Relaxed structures: amorphous C60H23Si9O8 at 2.259 g/cm³

A learned potential made each cell by melting and quenching, and DFT then relaxed it at 0 K.

A cell of the glass, at a fixed density (C72H28O9Si11), relaxed in r2SCAN+rVV10:
120
Lattice="9.9644 0 0 0 9.9644 0 0 0 9.9644" pbc="T T T"
C 9.374 2.897 0.333
C 9.389 8.731 0.319
C 0.937 2.831 0.414
C 4.859 6.266 0.4
H 9.04 7.694 0.35
C 1.814 8.295 0.371
O 5.297 1.563 0.595
H 6.028 3.687 0.719
C 2.453 7.123 0.68
H 8.537 9.353 0.651
H 3.389 3.911 0.876
H 1.383 5.337 0.89
H 0.897 0.096 0.957
C 6.876 4.26 1.104
C 0.665 8.996 1.094
C 1.609 2.9 1.599
C 1.827 6.028 1.618
C 8.749 2.777 1.685
H 9.791 6.76 1.663
O 6.006 9.22 1.687
C 2.911 3.658 1.82
C 5.089 6.147 1.839
Si 4.997 0.557 1.853
H 9.674 0.976 1.96
C 7.658 3.433 2.075
C 6.3 5.295 2.064
H 7.185 5.9 2.346
H 8.26 8.222 2.264
H 3.626 3.084 2.421
C 0.657 6.67 2.366
C 9.504 1.874 2.567
C 2.652 5.004 2.583
Si 5.546 7.888 2.58
Si 3.085 9.528 2.634
Si 1.089 8.452 2.781
C 0.934 2.45 2.87
C 3.992 5.73 3.029
H 0.281 6.036 3.159
C 6.007 4.556 3.297
C 8.209 8.164 3.348
O 5.229 1.261 3.379
C 4.009 8.185 3.433
H 7.635 1.501 3.515
C 7.144 3.684 3.5
H 8.961 7.449 3.697
C 8.695 1.491 3.784
C 1.753 4.664 3.821
C 3.508 6.955 3.812
C 6.892 7.639 3.807
Si 1.875 1.026 3.859
C 0.89 3.571 3.852
C 4.887 4.925 3.957
H 6.835 2.825 4.064
H 7.911 4.222 4.067
Si 8.862 9.691 4.218
C 0.7 9.462 4.392
O 2.923 1.889 4.822
C 2.499 6.788 4.803
Si 4.487 1.419 4.863
C 9.866 3.403 4.899
C 1.666 5.656 4.872
C 6.788 6.922 4.941
C 8.938 2.359 4.962
H 2.963 8.753 5.386
H 7.701 6.769 5.521
C 0.87 8.495 5.522
Si 5.506 5.738 5.559
O 5.305 2.53 5.687
C 2.271 7.978 5.703
O 4.487 0.111 5.827
C 9.728 4.47 5.817
C 0.574 5.553 5.821
C 8.152 9.643 5.837
C 8.099 2.195 6.214
C 9.901 7.901 6.326
O 6.439 4.691 6.43
H 8.9 4.462 6.507
H 0.838 0.619 6.556
C 7.829 0.763 6.564
Si 6.492 3.087 6.623
C 8.6 8.521 6.699
H 1.337 2.76 6.913
C 0.371 6.571 6.955
H 8.729 2.522 7.063
C 2.473 7.711 7.168
Si 4.43 9.957 7.466
C 1.017 0.87 7.602
C 1.746 6.622 7.604
C 1.264 2.173 7.826
C 7.743 7.822 7.8
C 6.332 8.183 7.915
C 7.493 0.276 7.961
C 6.131 9.53 7.95
C 9.397 6.022 8.052
C 3.2 8.631 8.099
C 8.517 9.111 8.072
O 4.027 1.411 8.195
O 6.271 2.724 8.203
C 2.147 5.413 8.241
H 3.209 5.188 8.272
C 8.146 6.53 8.329
C 5.358 7.203 8.32
C 1.233 4.474 8.619
C 0.921 9.748 8.585
C 9.824 4.87 8.747
H 7.592 1.008 8.761
C 4.052 7.62 8.759
C 9.689 9.184 8.91
C 1.582 3.072 9.028
Si 4.989 2.323 9.128
H 2.66 3.026 9.15
C 2.218 9.24 9.221
C 7.257 5.901 9.265
H 4.363 3.601 9.414
C 5.875 6.328 9.356
H 9.021 2.087 9.632
H 2.764 0.12 9.678
C 8.965 4.221 9.652
C 3.694 6.947 9.909
C 7.726 4.783 9.961

A cell of the glass, at a fixed density (C73H28O10Si11), relaxed in r2SCAN+rVV10:
122
Lattice="10.0331 0 0 0 10.0331 0 0 0 10.0331" pbc="T T T"
C 6.89 2.795 0.004
C 4.337 3.091 0.11
C 4.155 6.579 0.057
Si 5.522 8.015 0.163
C 8.723 1.19 0.258
C 7.12 1.31 0.284
H 8.635 6.667 0.274
H 2.922 8.654 0.527
C 2.083 9.337 0.493
H 4.286 0.148 0.551
H 0.442 7.872 0.575
C 1.857 2.208 1.132
C 5.086 9.703 1.109
C 9.374 2.123 1.216
H 2.965 5.162 1.21
C 8.052 6.565 1.185
C 6.782 7.117 1.218
H 0.564 5.712 1.3
C 3.887 5.745 1.294
C 4.256 2.384 1.361
H 4.714 5.056 1.432
C 6.232 0.733 1.453
H 1.921 9.768 1.477
H 8.832 0.006 1.842
C 0.63 1.977 1.76
H 9.845 4.231 1.798
C 3.05 2.033 1.924
H 8.646 2.58 1.871
C 0.011 5.253 2.137
C 5.48 1.991 2.162
H 3.832 6.334 2.198
H 6.296 7.008 2.199
C 8.682 5.912 2.26
H 2.824 8.203 2.303
H 0.423 8.515 2.39
C 4.716 9.149 2.467
C 6.88 10.001 2.577
C 6.394 3.078 2.711
H 1.791 6.936 2.673
C 8.208 9.752 2.67
H 7.411 2.749 2.878
C 3.692 8.334 2.917
H 5.076 1.524 3.075
C 6.059 4.265 3.255
H 5.02 4.58 3.266
C 1.013 5.15 3.306
C 5.842 9.296 3.29
C 0.048 8.43 3.401
Si 0.668 2.278 3.519
C 8.107 5.747 3.566
C 1.568 6.514 3.655
C 8.878 9.091 3.708
Si 2.787 1.725 3.823
C 1.473 3.953 3.761
C 6.996 5.127 4.014
O 9.217 2.13 4.13
C 3.771 7.57 4.111
C 0.56 7.48 4.25
H 3.634 4.161 4.342
H 8.79 6.106 4.351
C 2.77 3.523 4.489
C 2.786 6.607 4.499
C 5.903 8.64 4.513
O 3.328 0.508 4.808
C 4.881 7.732 4.949
C 8.364 8.978 5.001
O 7.048 1.788 5.312
C 7.033 8.807 5.333
Si 8.58 2.339 5.589
H 2.625 3.422 5.575
C 0.225 7.517 5.639
H 0.963 4.862 5.674
C 2.828 5.961 5.727
Si 7.119 4.865 5.857
O 8.462 3.918 5.986
C 5 6.893 6.127
C 9.294 8.616 6.114
O 5.847 3.923 6.259
Si 3.454 0.611 6.432
C 1.571 5.445 6.374
H 9.895 9.48 6.407
Si 6.012 2.334 6.464
O 4.526 1.795 6.609
C 3.942 6.033 6.577
C 0.859 6.749 6.587
O 9.585 1.68 6.66
C 6.902 8.327 6.659
C 6.181 7.09 6.863
O 2.059 1.064 7.1
O 4.029 9.315 7.182
C 8.257 8.322 7.312
C 7.155 6.125 7.423
C 1.706 4.574 7.629
O 6.886 1.908 7.73
C 8.343 6.918 7.739
C 3.906 5.33 7.829
Si 0.624 1.327 7.858
C 0.657 7.106 7.972
Si 5.462 8.986 7.998
H 2.1 8.563 8.136
C 2.964 4.34 8.21
C 9.475 6.34 8.174
C 0.55 4.14 8.326
C 9.469 4.942 8.418
H 5.334 6.592 8.425
C 8.224 9.307 8.433
C 7.025 5.129 8.516
Si 6.951 0.512 8.603
C 1.27 8.071 8.64
C 8.197 4.489 8.86
C 4.789 5.799 8.914
C 0.601 2.849 9.069
C 5.839 4.782 9.142
Si 9.627 9.869 9.33
C 3.101 3.422 9.407
C 8.098 3.361 9.63
H 3.225 6.998 9.69
C 9.29 2.577 9.82
C 5.682 3.535 9.797
H 2.375 0.126 9.862
C 1.903 2.807 9.871
C 0.876 8.637 9.957

A cell of the glass, at a fixed density (C74H28O10Si11), relaxed in r2SCAN+rVV10:
123
Lattice="10.0622 0 0 0 10.0622 0 0 0 10.0622" pbc="T T T"
C 4.837 2.452 0.057
H 7.544 5.059 0.244
O 1.151 6.164 0.235
C 7.357 8.121 0.208
O 1.103 1.071 0.339
O 3.618 7.312 0.432
O 0.235 3.605 0.479
Si 2.024 7.515 0.461
C 5.341 5.138 0.578
C 4.424 1.248 0.69
C 8.314 1.641 0.734
C 7.27 9.456 0.689
C 4.783 3.691 0.765
O 9.759 9.075 0.795
Si 0.025 2.089 1.019
C 6.865 5.53 0.963
C 7.006 7.071 1.052
H 6.451 2.16 1.299
Si 0.72 4.943 1.268
C 7.493 2.357 1.522
Si 4.207 6.299 1.615
C 3.965 3.553 1.899
C 4.03 1.166 2.024
O 1.688 8.057 1.979
C 6.759 9.726 1.954
H 6.588 0.668 2.292
Si 0.158 8.55 2.262
H 3.998 9.098 2.342
Si 2.688 4.754 2.382
C 7.291 5.196 2.403
C 6.76 7.435 2.385
O 0.306 2.16 2.633
C 3.698 2.371 2.573
Si 9.129 5.664 2.757
C 6.454 8.711 2.81
O 9.399 7.306 2.883
C 3.838 10.021 2.9
Si 7.263 3.451 2.993
H 2.797 9.978 3.25
C 6.703 6.298 3.332
O 0.126 9.742 3.341
H 5.953 2.99 3.442
Si 4.969 6.95 3.718
C 3.114 2.504 3.943
Si 0.259 1.192 3.976
C 4.81 0.022 4.064
C 2.566 3.921 4.061
C 5.72 8.873 4.128
H 2.362 1.721 4.173
H 7.32 6.482 4.218
H 2.821 6.461 4.32
C 8.288 3.653 4.534
C 9.206 4.874 4.463
H 7.158 1.171 4.597
H 1.601 3.964 4.576
H 0.142 4.603 4.783
C 3.607 4.591 4.819
C 3.709 6.054 4.828
H 7.715 9.12 4.792
C 5.052 1.162 4.853
H 8.815 2.772 4.914
H 1.248 6.34 4.907
C 4.253 2.367 4.956
H 8.868 5.627 5.185
H 7.501 3.848 5.268
C 6.759 8.917 5.299
C 6.453 1.219 5.445
C 4.412 3.694 5.541
H 9.257 8.251 5.475
H 6.872 7.948 5.778
H 6.614 2.162 5.928
C 1.18 6.519 5.988
C 9.983 8.702 6.147
C 1.146 7.991 6.244
C 6.652 0.009 6.273
H 8.765 0.309 6.341
H 0.237 6.091 6.279
C 3.656 6.413 6.319
C 2.344 8.558 6.544
C 5.158 4.392 6.578
C 3.552 7.828 6.611
C 2.312 5.885 6.745
C 9.662 9.894 6.695
C 4.887 5.745 6.863
C 2.653 9.865 7.049
C 4.534 8.585 7.194
C 6.235 3.863 7.302
C 4.033 9.905 7.389
C 1.771 0.739 7.518
C 7.363 4.644 7.589
C 5.827 6.502 7.555
C 6.881 9.917 7.638
C 2.189 4.978 7.715
C 5.679 7.908 7.695
C 0.312 0.586 7.767
C 8.621 4.068 7.823
C 7.13 5.989 7.781
C 2.253 2.043 7.881
C 9.975 2.052 7.883
C 6.234 2.643 7.95
C 8.709 2.665 7.884
C 1.053 2.88 7.886
C 0.958 4.271 7.926
C 9.746 4.883 7.982
C 6.763 8.601 8.086
C 3.578 2.049 8.196
C 7.468 2.07 8.157
H 3.09 4.585 8.185
C 9.485 6.247 8.264
C 8.207 6.725 8.302
C 4.33 0.793 8.449
H 0.236 6.917 8.483
C 7.4 0.74 8.638
C 4.989 2.175 8.608
H 8.734 8.7 8.775
C 7.87 8.035 8.863
O 1.634 8.602 9.384
H 5.22 5.484 9.606
Si 0.542 9.809 9.605
C 4.278 0.134 9.811
H 5.039 9.415 9.892
C 7.695 0.546 9.961
H 3.319 9.713 9.951

A cell of the glass, at a fixed density (C73H28O10Si11), relaxed in r2SCAN+rVV10:
122
Lattice="10.0331 0 0 0 10.0331 0 0 0 10.0331" pbc="T T T"
C 0.123 9.06 0.132
Si 6.755 4.337 0.336
C 1.452 8.68 0.493
C 6.505 8.064 0.648
H 2.435 5.494 0.781
Si 7.428 2.126 0.872
Si 0.559 2.74 1.003
C 5.155 4.954 0.981
O 9.063 2.178 1.054
C 7.876 7.67 1.059
H 8.411 9.762 1.097
O 1.592 1.489 1.211
Si 3.218 1.769 1.215
C 4.102 8.232 1.233
C 9.02 8.862 1.151
C 5.486 8.207 1.712
O 4.216 0.672 1.87
C 1.804 8.476 1.857
O 6.775 1.299 2.154
O 0.983 3.806 2.183
C 3.133 8.228 2.235
O 3.412 2.951 2.307
Si 5.644 0.126 2.384
C 7.901 7.078 2.411
C 9.488 8.686 2.646
Si 4.748 5.431 2.671
H 9.314 1.48 2.907
C 5.447 7.236 2.902
C 0.876 8.552 2.889
Si 2.338 3.846 3.131
H 8.377 4.092 3.064
C 9.052 7.296 3.075
O 3.137 5.28 3.159
C 6.814 7.01 3.416
H 6.424 3.741 3.541
C 3.483 8.347 3.674
C 8.826 9.611 3.694
H 9.918 4.392 3.779
C 9.372 0.974 3.868
H 5.597 0.187 3.966
H 4.425 2.074 3.952
C 8.871 4.275 4.024
C 5.907 4.592 3.996
H 0.415 0.943 4.11
C 4.762 7.905 4.053
C 9.323 6.754 4.338
C 1.2 8.25 4.256
C 6.809 5.817 4.391
C 6.948 8.134 4.451
C 2.499 8.68 4.642
C 7.871 9.126 4.628
C 8.411 5.567 4.719
C 8.713 1.792 4.942
H 0.854 2.982 4.943
C 1.929 3.134 4.854
C 4.166 1.927 5.004
C 0.389 7.314 5.012
C 8.671 3.197 5.051
C 2.648 1.866 5.232
C 5.237 4.217 5.317
H 2.77 6.166 5.318
C 5.754 7.845 5.324
Si 4.68 0.172 5.41
C 5.904 6.369 5.533
H 2.175 3.931 5.573
C 4.635 3.096 5.768
C 2.971 9.517 5.841
C 2.143 0.781 5.957
C 8.201 1.102 6.042
C 5.15 5.416 6.137
C 8.009 9.641 6.062
C 8.447 5.27 6.19
C 8.494 3.829 6.309
C 2.246 6.273 6.267
C 1.012 6.837 6.259
H 8.262 7.251 6.325
H 8.973 9.212 6.388
C 5.6 8.884 6.482
H 4.242 3.149 6.783
C 1.068 0.772 6.896
H 0.403 1.627 6.935
C 8.194 6.361 6.945
C 6.936 9.217 7.147
H 0.493 7 7.2
C 3.207 8.983 7.224
C 7.976 1.743 7.252
C 8.338 3.053 7.441
C 4.327 5.471 7.388
C 2.956 5.828 7.437
H 0.103 4.664 7.605
C 4.535 8.678 7.563
H 5.356 1.29 7.728
H 6.808 4.511 7.793
C 1.029 9.876 7.965
Si 6.71 0.826 8.12
H 6.567 6.319 8.207
C 7.58 6.735 8.231
C 2.207 9.087 8.198
H 5.853 3.181 8.307
C 7.313 8.259 8.341
H 8.356 3.479 8.434
C 6.138 4.201 8.577
C 4.915 5.03 8.569
C 2.3 5.695 8.694
H 9.145 0.341 8.805
H 8.208 8.708 8.766
H 3.473 1.186 8.933
Si 0.672 4.951 8.898
C 4.86 8.5 8.926
C 0.009 9.794 8.985
H 3.112 2.913 9.097
C 6.209 8.322 9.372
C 3.679 2.084 9.523
H 4.737 2.309 9.461
C 2.466 8.684 9.535
O 0.761 3.465 9.616
O 6.939 1.088 9.725
C 4.355 5.225 9.869
C 2.987 5.52 9.876
O 9.812 5.879 9.904
Si 8.208 6.165 9.944
C 3.81 8.443 9.907

A cell of the glass, at a fixed density (C73H28O9Si11), relaxed in r2SCAN+rVV10:
121
Lattice="9.994 0 0 0 9.994 0 0 0 9.994" pbc="T T T"
C 8.859 7.14 0.029
C 0.407 6.89 0.361
C 6.49 7.103 0.45
C 4.043 7.276 0.636
H 6.322 9.913 0.719
C 2.969 4.946 1.002
O 0.785 2.163 1.112
H 3.646 2.309 1.103
O 8.194 2.834 1.112
C 7.81 6.814 1.121
C 3.867 1.24 1.207
Si 1.389 8.351 1.17
H 7.854 5.728 1.298
C 5.34 7.311 1.261
H 8.653 9.27 1.349
H 5.763 4.249 1.403
Si 1.244 5.564 1.454
C 3.084 7.772 1.523
C 6.213 0.316 1.724
H 3.021 0.855 1.799
O 0.016 4.538 1.797
Si 9.604 2.99 1.88
C 5.072 1.053 2.075
C 3.784 4.827 2.126
C 5.164 4.459 2.276
C 8.345 9.078 2.383
C 8.095 7.475 2.491
H 9.103 7.099 2.713
C 5.134 7.615 2.668
C 7.162 9.982 2.677
C 3.757 7.993 2.771
C 0.823 8.949 2.947
H 7.236 2.898 3.048
H 7.821 4.565 2.981
C 1.931 5.895 3.179
C 4.949 1.585 3.342
H 1.875 3.419 3.312
C 3.188 5.324 3.312
C 9.507 9.28 3.316
O 9.41 2.589 3.433
C 7.173 3.87 3.512
C 5.784 4.322 3.484
H 4.06 2.154 3.581
H 1.087 1.135 3.804
C 7.301 7.157 3.761
C 5.93 7.479 3.875
C 6.964 0.468 3.983
C 3.185 8.433 3.972
C 1.785 8.772 4.042
C 1.287 6.451 4.242
C 5.901 1.331 4.321
C 1.792 3.132 4.369
C 1.689 1.678 4.513
H 7.528 3.772 4.536
C 3.687 4.925 4.646
Si 9.957 3.548 4.665
C 9.075 9.502 4.692
C 5.122 4.424 4.763
Si 9.643 5.856 4.792
C 8 6.732 4.901
C 7.823 0.077 5.02
C 2.872 3.76 5.123
C 5.327 7.583 5.202
C 3.909 8.098 5.238
H 3.565 5.75 5.355
C 1.307 8.861 5.486
C 2.21 1.122 5.627
C 5.768 1.867 5.658
C 9.888 9.129 5.746
C 5.067 3.182 5.807
Si 1.998 7.17 5.817
C 3.621 3.031 5.975
H 3.833 8.855 6.017
O 9.513 2.997 6.148
C 5.786 4.428 6.127
H 6.866 4.364 6.179
C 7.484 6.877 6.237
C 1.978 9.876 6.278
C 7.377 0.244 6.363
C 6.149 7.336 6.392
C 3.099 1.844 6.458
C 6.262 1.113 6.704
H 5.366 5.054 6.898
Si 0.171 6.2 7.001
C 9.43 9.212 7.063
H 4.052 6.092 7.356
C 8.406 6.652 7.409
C 8.18 9.683 7.361
C 3.354 1.106 7.551
C 2.519 9.911 7.555
Si 9.937 3.431 7.657
O 0.708 4.843 7.765
H 3.532 7.708 7.797
C 5.66 7.492 7.881
H 0.09 8.898 7.87
H 5.528 8.575 8.016
C 4.241 6.911 8.054
C 5.786 1.131 8.183
O 0.922 2.357 8.334
H 7.855 9.67 8.387
H 6.001 0.126 8.55
C 4.289 1.465 8.591
O 8.665 3.528 8.63
H 2.386 3.625 8.593
C 8.017 6.83 8.717
C 4.354 2.971 8.888
C 3.38 3.907 8.888
C 6.479 2.151 9
C 6.644 7.09 9.037
C 5.707 3.229 9.241
C 3.895 6.426 9.405
H 0.97 6.838 9.404
Si 2.229 9.768 9.409
O 9.106 1.008 9.554
Si 0.716 1.4 9.638
Si 8.124 2.316 9.576
H 6.06 4.185 9.614
C 3.494 5.161 9.651
C 3.896 0.578 9.843
H 8.818 8.24 9.922
H 4.582 9.717 9.882
